Relaxed surfaces of InSbNa (P-3m1)

Miller indices refer to the conventional cell with roughly a = 4.7 Å, c = 9.8 Å. A slab's termination, or an adsorbate's site, needn't be the most stable one. Unless it was free, the lattice is the bulk crystal's, which may come from another functional.

A (0001) slab (4 In, 4 Na and 4 Sb atoms), relaxed in r2SCAN+rVV10:
12
Lattice="4.66 0 0 -2.33 4.0357 0 0 0 32.6941" pbc="T T F"
Na 0 2.69 7.416
Sb 2.33 1.345 8.854
In 0 0 10.018
In 0 0 12.804
Sb 0 2.69 13.969
Na 2.33 1.345 15.395
Na 0 2.69 17.299
Sb 2.33 1.345 18.725
In 0 0 19.891
In 0 0 22.676
Sb 0 2.69 23.84
Na 2.33 1.345 25.278

A (01-11) slab (8 In, 8 Na and 8 Sb atoms), relaxed in r2SCAN+rVV10:
24
Lattice="4.66 0 0 -2.33 10.6821 0 0 0 27.9957" pbc="T T F"
Na 2.33 5.685 7.028
Sb 0 7.487 7.991
In 0 1.046 8.544
Sb 2.33 2.743 8.653
In 2.33 8.935 8.818
Na 0 4.658 9.41
Na 0 7.472 11.068
In 2.33 2.845 11.644
Sb 2.33 9.347 11.799
Sb 0 4.423 12.45
In 2.33 0.234 12.62
Na 2.33 6.264 13.134
Na 2.33 8.993 14.862
In 0 4.34 15.375
Sb 2.33 0.151 15.545
Sb 2.33 5.909 16.196
In 0 1.729 16.352
Na 0 7.784 16.927
Na 0 10.598 18.586
In 2.33 6.321 19.177
Sb 0 1.831 19.343
In 2.33 3.528 19.452
Sb 0 7.769 20.005
Na 2.33 9.571 20.968

A (01-13) slab (10 In, 10 Na and 10 Sb atoms), relaxed in r2SCAN+rVV10:
30
Lattice="4.66 0 0 -2.33 15.6334 0 0 0 27.8113" pbc="T T F"
Na 0 4.661 7.395
Sb 2.33 2.693 7.761
In 0 1.171 8.443
Na 2.33 7.471 9.844
Sb 0 12.897 9.894
Na 2.33 11.018 9.956
In 2.33 14.552 10.068
Sb 0 5.668 10.285
In 2.33 3.927 10.418
Na 0 10.873 12.395
Sb 0 0.478 12.582
In 2.33 2.233 12.626
Sb 2.33 8.874 12.581
Na 0 14.117 12.713
In 0 7.107 12.799
In 0 5.394 15.012
Na 2.33 14.018 15.098
Sb 2.33 3.628 15.23
In 2.33 10.269 15.185
Sb 0 12.023 15.229
Na 0 1.629 15.416
In 2.33 8.574 17.394
Sb 0 6.834 17.526
In 0 13.583 17.744
Na 2.33 1.483 17.856
Sb 2.33 15.238 17.917
Na 2.33 5.031 17.967
In 0 11.33 19.369
Sb 2.33 9.808 20.05
Na 0 7.84 20.416

A (10-10) slab (8 In, 8 Na and 8 Sb atoms), relaxed in r2SCAN+rVV10:
24
Lattice="4.66 0 0 0 9.8905 0 0 0 30.9628" pbc="T T F"
In 0 0.486 8.398
Na 2.33 6.032 8.485
Sb 2.33 2.322 8.729
Sb 0 7.565 9.9
Na 0 3.887 10.023
In 2.33 1.408 11.501
In 2.33 8.494 11.468
Na 0 5.991 12.626
Sb 0 2.585 12.825
Na 2.33 4.049 14.127
Sb 2.33 7.304 14.139
In 0 1.397 15.503
In 0 8.493 15.46
Sb 2.33 2.586 16.824
Na 2.33 5.841 16.836
Sb 0 7.305 18.138
Na 0 3.899 18.337
In 2.33 1.397 19.495
In 2.33 8.482 19.462
Na 0 6.004 20.94
Sb 0 2.326 21.063
Sb 2.33 7.569 22.234
Na 2.33 3.859 22.478
In 0 9.404 22.565
